Relaxed structures from a DFT study of these cases:
- tetrakis(tert-butoxo)hafnium adsorbed on a full inhibitor layer of butylphosphonic acid (bound by BuPO3H2 + OH* → PC4H10O3* + H2O; 3.4 per nm²) on amorphous SiO2 with 4.1 OH per nm²
- the reaction [C4H9O3P]H* + Hf(OtBu)4 → [C4H9O3P]Hf(OtBu)3* + tBuOH (Hf(OtBu)4 = tetrakis(tert-butoxo)hafnium) at a full inhibitor layer of butylphosphonic acid (bound by BuPO3H2 + OH* → PC4H10O3* + H2O; 3.4 per nm²) on amorphous SiO2 with 4.1 OH per nm²
- the reaction O-H* + Hf(OtBu)4 → O-Hf(OtBu)3* + tBuOH (Hf(OtBu)4 = tetrakis(tert-butoxo)hafnium) at a full inhibitor layer of butylphosphonic acid (bound by BuPO3H2 + OH* → PC4H10O3* + H2O; 3.4 per nm²) on amorphous SiO2 with 4.1 OH per nm²
- tetrakis(tert-butoxo)hafnium adsorbed on a full inhibitor layer of butylphosphonic acid (bound by BuPO3H2 + OH* → PC4H10O3* + H2O; 3.4 per nm²), less one molecule per cell, on amorphous SiO2 with 4.1 OH per nm²
- the reaction O-H* + Hf(OtBu)4 → O-Hf(OtBu)3* + tBuOH (Hf(OtBu)4 = tetrakis(tert-butoxo)hafnium) at a full inhibitor layer of butylphosphonic acid (bound by BuPO3H2 + OH* → PC4H10O3* + H2O; 3.4 per nm²), less one molecule per cell, on amorphous SiO2 with 4.1 OH per nm²
- the reaction [C4H9O3P]H* + Hf(OtBu)4 → [C4H9O3P]Hf(OtBu)3* + tBuOH (Hf(OtBu)4 = tetrakis(tert-butoxo)hafnium) at a full inhibitor layer of butylphosphonic acid (bound by BuPO3H2 + OH* → PC4H10O3* + H2O; 3.4 per nm²), less one molecule per cell, on amorphous SiO2 with 4.1 OH per nm²

They can include metastable forms and reference structures, such as a clean host or a free molecule. Learned potentials proposed many of the starting structures, and made any amorphous part.

A slab (C20H57O70P5Si29), relaxed in r2SCAN+rVV10 with the first 34 atoms held:
181
Lattice="12.0481 0 0 -0.1842 12.0409 0 0 0 30" pbc="T T F"
H 6.495 8.504 6
H 1.397 2.37 6.221
H 5.891 4.253 6.189
H 11.44 11.547 6.236
O 0.269 11.591 6.618
O 0.771 2.226 6.933
O 8.161 3.645 7.092
H 10.633 4.226 7.212
Si 6.606 3.958 7.436
Si 6.571 8.685 7.449
Si 0.771 0.764 7.654
O 7.192 10.182 7.744
H 2.94 4.14 7.884
Si 9.444 3.98 8.027
O 5.941 2.668 8.148
O 7.549 7.546 8.092
O 5.076 8.57 8.086
O 2.237 0.405 8.21
O 6.488 5.182 8.481
O 9.145 0.083 8.704
O 11.695 0.874 8.784
O 9.067 5.368 8.81
O 3.884 10.753 8.875
O 9.703 2.679 8.951
Si 7.654 6.183 8.968
Si 7.948 10.878 9.001
Si 3.326 0.06 9.346
Si 10.2 1.178 9.301
Si 4.285 9.267 9.312
O 8.806 9.659 9.647
O 2.968 8.441 9.835
O 6.863 11.426 10.101
O 5.329 9.28 10.562
O 2.308 11.819 10.685
Si 2.987 4.303 9.333
O 2.984 5.896 9.485
O 4.472 1.165 9.663
Si 5.348 2.526 9.658
O 4.358 3.747 9.984
O 1.775 3.608 10.158
O 7.305 6.473 10.513
Si 2.844 7.032 10.593
O 6.516 2.671 10.789
O 10.323 1.086 10.9
Si 9.199 9.486 11.215
O 1.41 6.82 11.327
O 10.688 10.016 11.451
O 11.722 3.248 11.579
O 4.13 7.043 11.594
Si 1.287 3.317 11.68
O 9.015 7.977 11.744
Si 7.102 11.485 11.714
O 9.04 3.163 11.781
Si 10.446 2.33 11.947
Si 4.985 8.397 11.924
O 7.902 0.883 12.032
Si 7.595 2.455 11.972
Si 7.683 7.075 11.955
Si 2.007 0.314 12.123
O 8.187 10.375 12.1
O 1.994 1.944 12.214
O 0.313 11.864 12.284
O 6.42 7.943 12.53
O 1.671 4.582 12.654
Si 11.465 10.615 12.731
Si 1.151 6.12 12.772
O 5.88 11.303 12.771
O 4.007 9.258 12.886
O 8.051 5.895 12.978
O 0.368 9.385 13.186
O 11.668 6.149 13.346
O 2.724 11.617 13.256
O 10.729 1.741 13.403
O 7.035 2.809 13.477
H 5.717 4.221 13.686
O 1.896 7.158 13.798
O 5.323 5.076 13.94
O 10.461 11.195 13.863
Si 3.348 10.29 13.951
Si 1.121 8.511 14.317
Si 5.899 11.362 14.415
Si 10.264 0.619 14.476
O 9.29 4.165 14.534
Si 8.539 5.573 14.48
O 8.697 0.937 14.677
H 4.282 7.237 14.731
Si 7.405 1.879 14.797
O 6.175 0.836 14.939
Si 11.256 6.56 14.878
O 2.269 9.496 14.884
O 9.635 6.725 14.967
O 7.095 10.421 14.963
O 4.509 10.764 14.955
O -0.064 7.967 15.292
H 9.659 3.924 15.45
P 5.656 5.474 15.438
O 7.24 5.712 15.468
C 4.876 7.081 15.635
H 5.66 7.842 15.658
H 8.753 8.093 15.749
O 11.097 0.982 15.805
O 11.825 5.45 15.909
O 7.483 2.816 16.111
O 8.003 8.489 16.231
H 0.749 11.097 16.152
P 7.942 10.069 16.269
O 9.253 10.736 16.271
O 5.225 4.481 16.441
H 3.251 6.334 16.84
H 3.41 8.087 16.829
O 10.203 3.79 16.88
C 3.979 7.152 16.876
H 11.427 10.404 17.017
C 0.209 11.108 17.105
P 11.709 0.692 17.225
P 11.311 4.723 17.245
H 3.014 11.009 17.171
H 5.252 2.969 17.321
O 0.713 1.703 17.539
H 5.967 9.825 17.563
P 7.265 2.471 17.655
H 0.588 3.012 17.73
C 6.913 10.361 17.692
H 6.702 11.432 17.736
O 5.717 2.225 17.778
H 10.104 6.706 17.76
O 0.497 4.089 17.884
H 7.519 4.822 17.895
H 2.635 0.418 17.978
H 9.62 0.914 18.07
O 8.034 1.276 18.074
C 2.554 11.379 18.094
H 5.421 6.24 18.188
C 4.735 7.092 18.199
C 1.173 10.749 18.241
O 10.569 0.662 18.276
C 10.772 6.048 18.331
H 0.526 7.255 18.281
H 5.354 7.989 18.309
H 1.278 9.658 18.263
C 7.666 3.965 18.557
H 8.733 3.894 18.768
H 7.926 8.856 18.868
C 11.881 6.84 19.022
C 7.662 9.917 18.954
H 8.604 10.472 19.011
H 10.141 5.573 19.089
H 0.735 11.03 19.206
H 4.433 11.552 19.155
H 10.954 8.774 19.251
C 3.46 11.073 19.275
H 3.259 6.005 19.351
C 3.788 6.961 19.384
H 3.033 7.752 19.373
H 3.626 9.997 19.386
H 5.792 4.194 19.61
H 0.42 6.151 19.636
C 6.858 4.12 19.846
C 11.313 7.96 19.892
H 7.135 6.245 20.024
H 5.922 9.59 20.18
C 6.873 10.131 20.238
H 3.024 11.436 20.21
H 4.32 7.026 20.335
H 6.62 11.192 20.332
H 10.429 7.585 20.423
H 1.177 8.849 20.426
H 6.974 3.225 20.468
C 7.289 5.35 20.64
H 8.365 5.295 20.839
C 0.267 8.488 20.909
H 7.907 8.606 21.38
H 11.898 9.316 21.485
C 7.657 9.668 21.458
H 8.596 10.221 21.55
H 0.556 7.701 21.609
H 5.454 5.515 21.782
C 6.532 5.485 21.954
H 7.091 9.812 22.379
H 6.812 6.395 22.487
H 6.736 4.636 22.61

A slab (C36H93HfO74P5Si29), relaxed in r2SCAN+rVV10 with the first 34 atoms held:
238
Lattice="12.0481 0 0 -0.1842 12.0409 0 0 0 35" pbc="T T F"
H 6.495 8.504 6
H 1.397 2.37 6.221
H 5.891 4.253 6.189
H 11.44 11.547 6.236
O 0.269 11.591 6.618
O 0.771 2.226 6.933
O 8.161 3.645 7.092
H 10.633 4.226 7.212
Si 6.606 3.958 7.436
Si 6.571 8.685 7.449
Si 0.771 0.764 7.654
O 7.192 10.182 7.743
H 2.94 4.14 7.884
Si 9.444 3.98 8.027
O 5.941 2.668 8.147
O 7.549 7.546 8.092
O 5.076 8.57 8.086
O 2.237 0.405 8.21
O 6.488 5.182 8.481
O 9.145 0.083 8.704
O 11.695 0.874 8.784
O 9.067 5.368 8.81
O 3.884 10.753 8.875
O 9.703 2.679 8.951
Si 7.654 6.183 8.968
Si 7.948 10.878 9.001
Si 3.326 0.06 9.346
Si 10.2 1.178 9.301
Si 4.285 9.267 9.312
O 8.806 9.659 9.647
O 2.968 8.441 9.835
O 6.863 11.426 10.101
O 5.329 9.28 10.562
O 2.308 11.819 10.685
Si 2.99 4.303 9.338
O 2.936 5.894 9.509
O 4.466 1.171 9.663
Si 5.349 2.527 9.657
O 4.373 3.762 9.982
O 1.795 3.576 10.158
O 7.298 6.477 10.505
Si 2.808 7.037 10.615
O 6.53 2.645 10.779
O 10.357 1.111 10.908
Si 9.191 9.501 11.221
O 1.383 6.807 11.382
O 10.651 10.083 11.508
O 11.74 3.283 11.589
O 4.115 7.041 11.592
Si 1.308 3.316 11.686
O 9.034 7.982 11.716
Si 7.096 11.487 11.707
O 9.049 3.161 11.788
Si 7.707 7.077 11.936
Si 4.989 8.384 11.912
O 7.948 0.863 12.035
Si 7.613 2.431 11.96
Si 10.471 2.355 11.958
Si 2.018 0.302 12.131
O 8.142 10.347 12.103
O 1.983 1.93 12.225
O 0.347 11.812 12.346
O 6.428 7.924 12.517
O 1.733 4.57 12.657
O 5.843 11.349 12.725
Si 1.169 6.089 12.844
Si 11.421 10.632 12.816
O 8.158 5.892 12.915
O 3.999 9.257 12.854
O 2.774 11.637 13.248
O 0.199 9.33 13.315
O 10.772 1.816 13.442
O 7.018 2.783 13.448
H 5.796 4.25 13.38
O 5.445 5.146 13.54
O 11.758 5.98 13.585
O 1.909 7.189 13.803
Si 3.349 10.281 13.927
O 10.464 11.305 13.938
H 4.161 7.183 14.313
Si 8.572 5.544 14.429
Si 1.082 8.49 14.374
Si 5.905 11.348 14.366
Si 10.29 0.734 14.54
O 9.257 4.11 14.536
O 8.713 1.003 14.746
Si 7.378 1.897 14.799
O 2.227 9.535 14.843
O 7.142 10.408 14.816
O 6.186 0.807 14.938
O 4.536 10.716 14.922
O 9.65 6.659 15.019
P 5.613 5.551 15.061
Si 11.281 6.454 15.093
H 5.56 7.93 15.102
C 4.813 7.142 15.187
O 7.18 5.714 15.303
O 0.017 7.855 15.431
H 9.545 3.901 15.51
H 8.413 7.859 15.837
O 11.05 1.048 15.952
O 5.006 4.566 15.979
O 7.377 2.872 16.083
O 7.608 8.324 16.131
P 7.873 9.89 16.141
O 9.309 10.179 16.127
H 1.904 11.735 16.073
O 11.676 5.415 16.289
H 3.377 8.217 16.34
C 3.956 7.297 16.447
H 11.594 10.633 16.429
H 3.236 6.474 16.497
H 5.034 3.314 16.851
O 9.862 3.797 16.927
C 2.018 11.929 17.144
H 4.361 0.257 17.152
H 5.801 10.188 17.158
H 1.964 0.951 17.269
H 3.695 10.604 17.325
C 6.815 10.486 17.446
C 11.663 11.024 17.445
H 6.838 11.58 17.428
P 10.984 0.551 17.475
O 5.347 2.574 17.458
H 2.935 3.145 17.463
P 10.808 4.791 17.529
H 9.336 6.71 17.499
P 6.892 2.721 17.59
H 7.441 5.031 17.639
C 3.437 11.631 17.593
C 4.732 7.376 17.75
H 5.474 8.173 17.682
O 9.522 0.254 17.842
H 5.3 6.453 17.893
H 1.428 10.036 17.934
C 1.05 11.067 17.941
H 8.794 0.948 18.047
H 2.01 4.526 18.065
H 3.781 4.565 18.073
H 11.655 7.642 18.074
H 11.066 10.348 18.054
C 2.91 3.931 18.22
C 10.002 6.237 18.226
O 7.458 1.523 18.26
O 11.631 1.537 18.402
C 7.343 4.255 18.4
O 11.698 4.259 18.624
H 9.757 8.991 18.694
H 3.514 11.705 18.68
H 8.339 4.031 18.786
C 10.972 7.243 18.834
H 3.292 8.585 18.826
H 7.174 8.885 18.849
H 1.583 1.994 18.923
C 3.805 7.624 18.931
C 7.127 9.979 18.85
H 9.361 5.854 19.021
H 3.038 6.849 18.999
H 1.067 11.392 18.984
H 5.464 4.99 19.201
H 8.115 10.333 19.155
H 3.982 1.523 19.328
C 10.219 8.393 19.486
H 5.083 10.216 19.468
C 2.867 3.351 19.622
C 6.456 4.707 19.557
H 11.594 6.723 19.567
O 1.637 2.57 19.7
H 7.126 6.756 19.768
H 4.348 7.645 19.878
H 0.023 9.444 19.875
C 6.08 10.446 19.856
H 6.132 11.537 19.943
C 3.966 2.378 20
H 4.94 2.841 19.953
H 9.386 8.002 20.082
H 6.316 3.877 20.241
H 8.633 0.065 20.316
Hf 11.534 2.783 20.329
H 1.942 5.134 20.385
C 7.075 5.839 20.368
C 11.113 9.253 20.364
H 7.018 1.902 20.527
C 2.761 4.465 20.637
H 3.695 5.028 20.643
H 8.105 5.563 20.608
H 10.656 10.218 20.587
O 9.607 2.54 20.657
H 2.4 0.334 20.856
H 3.798 2.03 21.021
H 1.164 10.96 21.047
H 6.054 8.713 21.142
C 6.253 9.783 21.213
H 10.134 0.06 21.262
C 9.071 0.285 21.289
H 10.19 6.25 21.285
H 0.649 6.756 21.329
H 11.331 8.753 21.31
O 0.007 1.255 21.442
C 7.39 2.088 21.532
H 5.306 6.427 21.501
C 8.871 1.76 21.613
H 2.586 4.073 21.638
O 11.88 4.229 21.578
H 7.272 9.902 21.586
C 1.677 11.763 21.577
C 6.331 6.091 21.673
H 7.222 3.13 21.81
H 5.571 10.201 21.956
H 8.409 11.7 22.045
H 6.831 1.461 22.231
H 6.278 5.177 22.269
C 10.252 5.821 22.286
H 6.833 6.85 22.275
H 2.4 11.309 22.259
C 0.851 0.569 22.35
H 9.513 5.023 22.362
C 0.641 6.374 22.35
C 11.653 5.261 22.519
H 2.157 2.271 22.618
H 1.641 6.014 22.592
H 11.333 10.959 22.632
C 9.353 2.086 23.025
H 10.008 6.601 23.012
H 0.408 7.204 23.022
H 10.43 1.961 23.101
C 1.574 1.583 23.231
C -0.168 11.681 23.237
H 9.098 3.116 23.279
H 11.349 0.202 23.837
H 8.869 1.43 23.753
H 0.849 2.164 23.799
H 2.246 1.082 23.931
C 11.775 4.708 23.938
H 0.488 11.13 23.915
H 11.072 3.893 24.102
H 0.739 4.338 24.109
H 11.573 5.494 24.668

A slab (C32H83HfO73P5Si29), relaxed in r2SCAN+rVV10 with the first 34 atoms held:
223
Lattice="12.0481 0 0 -0.1842 12.0409 0 0 0 35" pbc="T T F"
H 6.495 8.504 6
H 1.397 2.37 6.221
H 5.891 4.253 6.189
H 11.44 11.547 6.236
O 0.269 11.591 6.618
O 0.771 2.226 6.933
O 8.161 3.645 7.092
H 10.633 4.226 7.212
Si 6.606 3.958 7.436
Si 6.571 8.685 7.449
Si 0.771 0.764 7.654
O 7.192 10.182 7.743
H 2.94 4.14 7.884
Si 9.444 3.98 8.027
O 5.941 2.668 8.147
O 7.549 7.546 8.092
O 5.076 8.57 8.086
O 2.237 0.405 8.21
O 6.488 5.182 8.481
O 9.145 0.083 8.704
O 11.695 0.874 8.784
O 9.067 5.368 8.81
O 3.884 10.753 8.875
O 9.703 2.679 8.951
Si 7.654 6.183 8.968
Si 7.948 10.878 9.001
Si 3.326 0.06 9.346
Si 10.2 1.178 9.301
Si 4.285 9.267 9.312
O 8.806 9.659 9.647
O 2.968 8.441 9.835
O 6.863 11.426 10.101
O 5.329 9.28 10.562
O 2.308 11.819 10.685
Si 2.986 4.302 9.335
O 2.954 5.895 9.491
O 4.468 1.168 9.661
Si 5.347 2.526 9.657
O 4.364 3.755 9.982
O 1.781 3.593 10.157
O 7.313 6.466 10.514
Si 2.823 7.033 10.601
O 6.523 2.651 10.782
O 10.329 1.099 10.906
Si 9.194 9.495 11.218
O 1.391 6.813 11.347
O 10.668 10.057 11.474
O 11.73 3.254 11.588
O 4.124 7.033 11.584
Si 1.297 3.314 11.683
O 9.024 7.98 11.736
Si 7.098 11.489 11.708
O 9.037 3.166 11.788
Si 4.984 8.384 11.912
Si 10.449 2.342 11.957
Si 7.597 2.448 11.974
Si 7.697 7.072 11.952
Si 2.013 0.311 12.126
O 7.918 0.876 12.059
O 8.163 10.363 12.099
O 2.001 1.941 12.218
O 0.321 11.864 12.309
O 6.422 7.931 12.519
O 1.693 4.578 12.653
O 5.85 11.324 12.73
Si 1.148 6.106 12.801
O 3.989 9.251 12.849
Si 11.433 10.649 12.766
O 8.098 5.898 12.972
O 0.286 9.39 13.247
O 2.744 11.618 13.247
O 10.718 1.794 13.437
O 7.011 2.817 13.463
O 11.696 6.068 13.459
H 5.76 4.283 13.574
O 5.37 5.157 13.762
O 1.891 7.176 13.791
Si 3.347 10.275 13.93
O 10.432 11.278 13.874
Si 1.097 8.511 14.333
Si 5.9 11.353 14.37
Si 10.246 0.689 14.521
Si 8.536 5.58 14.49
H 4.17 7.292 14.532
O 9.241 4.153 14.608
O 8.686 1.028 14.779
Si 7.35 1.921 14.813
O 6.161 0.823 14.916
O 2.26 9.497 14.859
O 7.13 10.422 14.86
O 4.534 10.714 14.917
Si 11.263 6.521 14.979
O 9.635 6.713 15.005
H 5.687 7.978 15.134
P 5.604 5.614 15.259
C 4.899 7.252 15.344
O -0.041 7.934 15.341
O 7.189 5.753 15.419
H 9.591 3.938 15.543
H 8.652 8.026 15.817
O 11.062 1.01 15.889
H 2.029 11.675 15.911
O 7.287 2.907 16.093
O 11.757 5.457 16.099
O 7.865 8.45 16.209
P 7.926 10.032 16.19
O 9.299 10.547 16.16
O 5.011 4.703 16.257
H 11.701 10.622 16.466
H 3.814 8.571 16.619
H 4.389 0.528 16.711
C 4.199 7.548 16.676
H 3.329 6.89 16.778
C 2.291 0.005 16.936
H 1.912 1.029 16.922
O 10.079 3.812 16.989
H 5.011 3.4 17.145
H 5.876 10.055 17.34
C 3.734 0.01 17.404
P 11.188 0.624 17.421
P 11.093 4.821 17.43
H 6.717 11.6 17.447
C 6.852 10.517 17.524
H 3.917 11.028 17.525
C 11.832 11.077 17.45
P 6.924 2.714 17.636
O 5.367 2.63 17.679
H 9.511 6.619 17.676
H 7.396 5.047 17.823
H 6.019 7.943 17.758
C 5.076 7.417 17.916
H 11.728 7.817 17.899
H 1.671 10.171 17.884
C 1.249 11.185 17.854
O 9.813 0.429 18.079
H 8.992 1.027 18.051
O 12.009 1.673 18.103
H 5.332 6.366 18.066
H 11.269 10.45 18.143
O 7.548 1.48 18.178
O 0.179 4.343 18.317
C 10.323 6.208 18.285
H 3.817 0.517 18.365
C 7.43 4.191 18.501
H 8.475 4.021 18.767
C 11.295 7.289 18.754
C 7.371 10.171 18.919
H 1.313 11.591 18.866
H 4.063 8.996 19.007
H 7.433 9.082 19.035
H 8.386 10.562 19.032
C 4.359 7.952 19.145
H 9.973 8.947 19.125
H 9.84 5.756 19.16
H 0.079 6.798 19.264
H 3.451 7.381 19.336
H 5.559 4.699 19.467
C 10.637 8.292 19.699
C 6.583 4.439 19.752
H 0.309 9.622 19.812
H 5.441 10.48 19.823
Hf 0.395 2.852 19.858
H 4.278 1.874 20.027
H 7.238 6.47 20.029
H 4.983 7.898 20.041
C 6.482 10.755 20.013
H 6.526 11.847 19.955
H 3.261 11.481 20.088
H 6.505 3.519 20.341
O 1.685 1.474 20.36
H 1.734 6.595 20.372
H 9.989 7.758 20.404
H 8.281 1.615 20.474
C 11.659 9.11 20.477
C 7.178 5.544 20.617
H 9.929 11.933 20.556
O 10.744 2.482 20.679
H 8.211 5.279 20.876
C 3.925 1.972 21.056
O 1.048 4.178 21.117
H 0.202 8.464 21.127
H 11.178 9.865 21.099
C 2.852 11.66 21.081
H 3.67 3.02 21.232
H 3.08 5.81 21.201
H 11.379 6.154 21.203
H 1.954 11.049 21.201
C 2.697 1.094 21.289
C 2.107 6.285 21.348
C 6.894 10.275 21.396
C 10.458 0.266 21.522
C 8.572 1.92 21.48
H 6.794 9.189 21.479
H 11.544 0.163 21.563
H 8.313 2.972 21.618
H 7.937 10.527 21.602
H 4.74 1.691 21.729
C 10.069 1.731 21.683
H 5.351 6.077 21.658
H 3.59 11.335 21.819
C 6.377 5.78 21.889
C 1.149 5.285 21.982
H 2.243 7.174 21.969
H 8.006 1.328 22.205
C 11.803 5.881 22.169
H 6.28 10.727 22.178
H 9.836 11.697 22.316
H 6.327 4.868 22.49
H 6.821 6.564 22.505
H 11.147 5.141 22.63
C 2.174 1.279 22.71
H 11.828 6.769 22.805
H 1.336 0.604 22.896
H 1.839 2.303 22.852
C 10.481 2.247 23.058
H 11.562 2.175 23.186
H 10.187 3.291 23.173
H 2.686 4.391 23.222
C 1.7 4.844 23.337
H 2.955 1.06 23.443
H 9.998 1.666 23.847
H 1.031 4.12 23.806
H 1.793 5.704 24.005

A slab (C32H84HfO72P4Si29), relaxed in r2SCAN+rVV10 with the first 34 atoms held:
222
Lattice="12.0481 0 0 -0.1842 12.0409 0 0 0 35" pbc="T T F"
H 6.495 8.504 6
H 1.397 2.37 6.221
H 5.891 4.253 6.189
H 11.44 11.547 6.236
O 0.269 11.591 6.618
O 0.771 2.226 6.933
O 8.161 3.645 7.092
H 10.633 4.226 7.212
Si 6.606 3.958 7.436
Si 6.571 8.685 7.449
Si 0.771 0.764 7.654
O 7.192 10.182 7.743
H 2.94 4.14 7.884
Si 9.444 3.98 8.027
O 5.941 2.668 8.147
O 7.549 7.546 8.092
O 5.076 8.57 8.086
O 2.237 0.405 8.21
O 6.488 5.182 8.481
O 9.145 0.083 8.704
O 11.695 0.874 8.784
O 9.067 5.368 8.81
O 3.884 10.753 8.875
O 9.703 2.679 8.951
Si 7.654 6.183 8.968
Si 7.948 10.878 9.001
Si 3.326 0.06 9.346
Si 10.2 1.178 9.301
Si 4.285 9.267 9.312
O 8.806 9.659 9.647
O 2.968 8.441 9.835
O 6.863 11.426 10.101
O 5.329 9.28 10.562
O 2.308 11.819 10.685
Si 3.005 4.299 9.334
O 3.019 5.893 9.507
O 4.47 1.164 9.66
Si 5.359 2.518 9.663
O 4.371 3.744 9.987
O 1.789 3.608 10.154
O 7.29 6.49 10.501
Si 2.839 7.037 10.597
O 6.525 2.65 10.786
O 10.345 1.092 10.899
Si 9.216 9.494 11.203
O 1.395 6.824 11.305
O 10.708 10.024 11.425
O 11.723 3.278 11.553
O 4.123 7.057 11.632
O 9.04 3.171 11.742
Si 1.288 3.318 11.671
O 9.045 7.982 11.707
Si 7.114 11.481 11.727
Si 10.447 2.36 11.915
Si 7.722 7.076 11.933
Si 5.011 8.426 11.94
O 7.934 0.876 12.014
Si 7.602 2.45 11.977
Si 2.003 0.305 12.128
O 8.207 10.371 12.094
O 1.973 1.938 12.211
O 0.311 11.851 12.312
O 6.444 7.932 12.522
O 1.665 4.593 12.641
Si 1.105 6.12 12.746
Si 11.447 10.606 12.732
H 4.808 5.807 12.84
O 5.931 11.278 12.824
O 8.196 5.89 12.891
O 4.031 9.256 12.919
O 0.307 9.366 13.232
O 5.498 5.271 13.27
O 11.625 6.152 13.313
O 2.716 11.598 13.252
O 10.751 1.779 13.38
O 7.1 2.783 13.482
O 1.865 7.149 13.77
O 10.404 11.186 13.839
Si 3.347 10.29 13.978
Si 1.095 8.489 14.335
Si 10.264 0.644 14.403
Si 8.548 5.505 14.409
O 9.285 4.087 14.484
Si 5.925 11.347 14.483
O 8.715 0.917 14.704
Si 7.408 1.873 14.802
P 5.579 5.229 14.845
Si 11.224 6.5 14.872
H 3.761 6.736 14.864
O 2.252 9.475 14.883
O 6.173 0.848 14.967
O 9.616 6.601 15.03
O 4.487 10.792 14.978
O 7.1 10.433 15.093
O 7.096 5.577 15.197
O -0.071 7.892 15.311
O 5.158 3.902 15.352
H 9.651 3.86 15.396
C 4.592 6.549 15.549
H 5.188 7.467 15.601
O 11.142 0.843 15.756
O 11.895 5.342 15.806
H 7.186 10.454 16.063
O 7.596 2.764 16.15
H 11.333 10.242 16.211
H 7.574 8.372 16.468
H 3.959 0.88 16.635
H 5.308 3.315 16.711
O 10.221 3.73 16.831
H 3.54 5.175 16.833
H 0.77 10.977 16.79
C 4.051 6.137 16.923
P 11.52 4.421 17.046
H 2.154 7.146 16.958
H 9.006 9.252 17.02
H 2.238 0.838 17.077
C 11.791 10.73 17.077
P 11.158 0.274 17.236
O 0.694 3.474 17.18
C 8.245 8.527 17.315
C 3.238 1.117 17.419
H 3.494 8.17 17.438
H 0.408 2.56 17.54
C 3.092 7.156 17.528
H 8.735 7.571 17.521
H 3.243 2.193 17.584
P 7.099 2.594 17.638
O 5.587 2.903 17.605
H 4.888 5.975 17.61
H 3.871 10.601 17.632
O 9.514 11.912 17.612
H 8.974 0.527 17.799
H 5.623 8.136 17.939
H 7.863 4.795 17.985
O 7.469 1.222 18.143
O 11.831 1.265 18.113
H 0.531 9.057 18.154
H 10.84 9.193 18.248
H 2.196 10.643 18.187
C 11.762 9.777 18.284
O 6.991 10.333 18.303
H 10.579 6.105 18.412
H 0.288 6.225 18.355
C 11.506 5.521 18.461
C 7.48 9.011 18.544
C 3.218 10.899 18.458
C 7.846 3.89 18.603
C 3.576 0.36 18.703
H 8.884 3.616 18.791
C 6.295 8.088 18.796
H 6.62 7.051 18.927
C 2.824 6.836 18.992
O 4.929 0.58 19.053
H 2.443 5.817 19.11
H 3.497 10.328 19.345
H 2.104 7.527 19.433
H 1.661 0.923 19.584
H 3.749 6.908 19.57
H 9.192 9.786 19.594
Hf 6.352 11.7 19.626
H 6.075 4.525 19.654
H 5.748 8.409 19.684
C 11.881 10.439 19.652
H 0.7 11.098 19.674
C 2.718 0.889 19.85
H 0.491 4.191 19.805
C 11.606 4.764 19.787
C 8.408 9.045 19.757
H 11.014 11.087 19.815
H 10.802 4.026 19.854
C 7.065 4.127 19.898
H 8.878 8.073 19.93
H 10.207 0.94 20.139
H 3.045 1.907 20.077
H 8.094 5.977 20.261
H 6.892 3.174 20.413
H 9.442 2.484 20.506
H 2.849 0.281 20.748
H 0.836 8.821 20.683
H 7.85 9.314 20.657
C 7.794 5.088 20.828
H 11.124 8.752 20.793
C -0.067 9.428 20.783
O 7.723 0.533 20.91
C 9.858 1.579 20.949
H 10.633 6.29 20.946
H 0.332 6.406 20.933
O 5.528 10.47 20.892
C 11.551 5.694 20.992
H 8.723 4.623 21.176
H 3.694 8.623 21.313
H 2.934 10.207 21.522
H 10.72 1.857 21.561
H 6.025 5.996 21.674
H 9.513 10.964 21.664
C 8.781 0.882 21.772
H -0.021 9.926 21.753
C 6.939 5.502 22.015
C 3.626 9.493 21.97
H 6.041 8.231 22.179
C 5.005 10.124 22.157
C 11.609 4.938 22.312
H 7.827 2.719 22.39
H 0.469 4.333 22.377
H 10.756 4.262 22.415
C 9.164 11.664 22.425
H 4.434 0.073 22.529
H 6.639 4.636 22.608
H 7.468 6.194 22.672
C 5.946 9.114 22.81
C 8.262 1.832 22.85
H 3.213 9.171 22.929
H 6.938 9.55 22.942
H 8.395 11.171 23.021
C 4.897 11.381 23.015
H 5.884 11.828 23.137
H 10.003 11.91 23.08
H 11.599 5.621 23.163
H 7.494 1.35 23.456
H 9.073 2.148 23.511
H 5.572 8.802 23.788
H 4.488 11.152 24.002
